Relaxed structures from a DFT study of these cases:
- Ti in place of one Ru atom 0.2 Å below the Ru/Si-terminated CsCl-type RuSi(110) surface
- Ti in place of one Ru atom 2.2 Å below the Ru/Si-terminated CsCl-type RuSi(110) surface
- Ti in place of one Ru atom 4.2 Å below the Ru/Si-terminated CsCl-type RuSi(110) surface

They can include metastable forms, forms that only their symmetry keeps from distorting, and reference structures, such as a clean host or a free molecule. Many lattices were held, and may come from another functional. Learned potentials proposed many of the starting structures, and made any amorphous part.

A slab (35 Ru, 36 Si and 1 Ti atoms), relaxed in rev-vdW-DF2 with the first 24 atoms held:
72
Lattice="8.7915 0 0 -2.9305 8.2887 0 0 0 23.9" pbc="T T F"
Ru 4.396 0 5.5
Si 1.954 0.691 5.5
Ru -0.488 1.381 5.5
Si 5.861 2.072 5.5
Ru 3.419 2.763 5.5
Si 0.977 3.454 5.5
Ru -1.465 4.144 5.5
Si 4.884 4.835 5.5
Ru 2.442 5.526 5.5
Si 0 6.216 5.5
Ru -2.442 6.907 5.5
Si 3.907 7.598 5.5
Si 0 0 7.572
Ru 6.349 0.691 7.572
Si 3.907 1.381 7.572
Ru 1.465 2.072 7.572
Si -0.977 2.763 7.572
Ru 5.373 3.454 7.572
Si 2.93 4.144 7.572
Ru 0.488 4.835 7.572
Si -1.954 5.526 7.572
Ru 4.396 6.216 7.572
Si 1.954 6.907 7.572
Ru -0.489 7.598 7.572
Ru 4.403 0.002 9.637
Si 1.955 0.692 9.64
Ru 8.297 1.378 9.629
Si 5.861 2.072 9.642
Ru 3.424 2.766 9.628
Si 0.975 3.453 9.64
Ru 7.319 4.142 9.637
Si 4.881 4.834 9.643
Ru 2.441 5.527 9.636
Si 0 6.216 9.635
Ru -2.441 6.907 9.636
Si 3.91 7.599 9.643
Si 0.002 0.013 11.737
Ru 6.364 0.696 11.723
Si 3.902 1.392 11.741
Ru 1.465 2.072 11.662
Si -0.972 2.753 11.741
Ru 5.357 3.448 11.722
Si 2.928 4.132 11.737
Ru 0.473 4.83 11.698
Si -1.955 5.53 11.721
Ru 4.396 6.216 11.709
Si 1.955 6.903 11.721
Ru -0.474 7.603 11.698
Ru 4.418 0.001 13.749
Ru 7.303 4.144 13.75
Ru 2.418 5.523 13.732
Ru -2.42 6.91 13.733
Si 1.965 0.658 13.804
Ru -0.389 1.427 13.766
Si 5.86 2.073 13.834
Ru 3.319 2.718 13.766
Si 0.964 3.487 13.804
Si 4.863 4.817 13.813
Si 0 6.217 13.83
Si 3.927 7.617 13.813
Ru 4.395 6.217 15.73
Ru 6.426 0.693 15.76
Ru 5.295 3.452 15.76
Ru 0.465 4.798 15.77
Ru -0.466 7.636 15.77
Si 4.055 1.29 15.947
Si 7.666 2.855 15.946
Ti 1.465 2.072 16.019
Si 2.922 4.29 16.008
Si 6.826 5.537 15.973
Si 1.964 6.896 15.973
Si 5.868 8.142 16.008

A slab (35 Ru, 36 Si and 1 Ti atoms), relaxed in rev-vdW-DF2 with the first 24 atoms held:
72
Lattice="8.7915 0 0 -2.9305 8.2887 0 0 0 23.9" pbc="T T F"
Ru 4.396 0 5.5
Si 1.954 0.691 5.5
Ru -0.488 1.381 5.5
Si 5.861 2.072 5.5
Ru 3.419 2.763 5.5
Si 0.977 3.454 5.5
Ru -1.465 4.144 5.5
Si 4.884 4.835 5.5
Ru 2.442 5.526 5.5
Si 0 6.216 5.5
Ru -2.442 6.907 5.5
Si 3.907 7.598 5.5
Si 0 0 7.572
Ru 6.349 0.691 7.572
Si 3.907 1.381 7.572
Ru 1.465 2.072 7.572
Si -0.977 2.763 7.572
Ru 5.373 3.454 7.572
Si 2.93 4.144 7.572
Ru 0.488 4.835 7.572
Si -1.954 5.526 7.572
Ru 4.396 6.216 7.572
Si 1.954 6.907 7.572
Ru -0.489 7.598 7.572
Ru 4.396 0.001 9.639
Si 1.954 0.692 9.625
Ru -0.483 1.384 9.645
Si 5.865 2.076 9.642
Ru 3.43 2.767 9.646
Si 0.975 3.456 9.643
Ru -1.465 4.145 9.633
Si 4.886 4.834 9.643
Ru 2.431 5.522 9.646
Si -0.004 6.214 9.643
Ru 6.344 6.906 9.645
Si 3.907 7.598 9.625
Si 0 0.001 11.738
Ru 6.358 0.686 11.704
Si 3.914 1.386 11.711
Ru 1.486 2.074 11.71
Si -0.976 2.773 11.728
Ru 5.422 3.47 11.739
Si 2.93 4.145 11.724
Ru 0.438 4.82 11.739
Si 6.836 5.518 11.729
Ru 4.375 6.216 11.71
Si 1.947 6.905 11.711
Ru -0.498 7.604 11.703
Ru 4.395 0 13.735
Ru -0.474 1.421 13.74
Ru 6.334 6.87 13.74
Si 1.956 0.694 13.84
Si 5.849 1.98 13.788
Ru 3.471 2.776 13.756
Si 1.075 3.395 13.801
Si 4.785 4.896 13.801
Ru 2.389 5.514 13.756
Si 0.011 6.31 13.789
Si 3.904 7.597 13.84
Ti -1.466 4.145 14.069
Ru 5.561 3.524 15.689
Ru 0.299 4.767 15.689
Ru 6.36 0.706 15.772
Ru 1.539 2.09 15.792
Ru 4.321 6.202 15.792
Ru -0.5 7.586 15.773
Si 2.93 4.146 15.882
Si -0.001 0.002 15.961
Si 3.942 1.335 15.976
Si 1.917 6.957 15.977
Si -0.854 2.526 16.223
Si 6.713 5.766 16.222

A slab (35 Ru, 36 Si and 1 Ti atoms), relaxed in rev-vdW-DF2 with the first 24 atoms held:
72
Lattice="8.7915 0 0 -2.9305 8.2887 0 0 0 23.9" pbc="T T F"
Ru 4.396 0 5.5
Si 1.954 0.691 5.5
Ru -0.488 1.381 5.5
Si 5.861 2.072 5.5
Ru 3.419 2.763 5.5
Si 0.977 3.454 5.5
Ru -1.465 4.144 5.5
Si 4.884 4.835 5.5
Ru 2.442 5.526 5.5
Si 0 6.216 5.5
Ru -2.442 6.907 5.5
Si 3.907 7.598 5.5
Si 0 0 7.572
Ru 6.349 0.691 7.572
Si 3.907 1.381 7.572
Ru 1.465 2.072 7.572
Si -0.977 2.763 7.572
Ru 5.373 3.454 7.572
Si 2.93 4.144 7.572
Ru 0.488 4.835 7.572
Si -1.954 5.526 7.572
Ru 4.396 6.216 7.572
Si 1.954 6.907 7.572
Ru -0.489 7.598 7.572
Si 1.945 0.713 9.615
Ru 8.291 1.386 9.636
Si 5.854 2.066 9.638
Ru 3.421 2.77 9.634
Ru 7.324 4.137 9.634
Si 4.892 4.84 9.638
Ru 2.455 5.521 9.636
Si 0.009 6.194 9.616
Si 3.908 7.598 9.635
Si 0.977 3.453 9.663
Ru -2.41 6.92 9.664
Ru 1.434 8.275 9.664
Si 8.714 0.033 11.723
Ru 6.342 0.691 11.717
Si 3.931 1.45 11.722
Ru 1.464 2.053 11.702
Si -0.968 2.765 11.748
Ru 5.373 3.452 11.711
Si 2.923 4.139 11.747
Ru 0.49 4.852 11.702
Si 6.815 5.454 11.722
Ru 4.405 6.214 11.717
Si 2.032 6.871 11.722
Ti -0.488 7.596 11.84
Ru -2.376 6.929 13.69
Ru 1.399 8.262 13.688
Ru 8.292 1.382 13.766
Ru 3.418 2.768 13.76
Ru 7.328 4.135 13.761
Ru 2.454 5.52 13.765
Si 5.848 2.063 13.865
Si 0.978 3.451 13.866
Si 4.898 4.839 13.865
Si 3.908 7.596 13.859
Si 1.93 0.751 13.963
Si 0.025 6.15 13.964
Ru 6.323 0.676 15.781
Ru 1.455 2.091 15.832
Ru 5.373 3.451 15.797
Ru 0.503 4.809 15.832
Ru 4.423 6.226 15.781
Ru -0.488 7.595 15.836
Si 8.787 0.008 15.997
Si 3.902 1.387 16
Si 7.798 2.751 16.01
Si 2.949 4.151 16.01
Si -1.946 5.516 16
Si 1.959 6.894 15.997
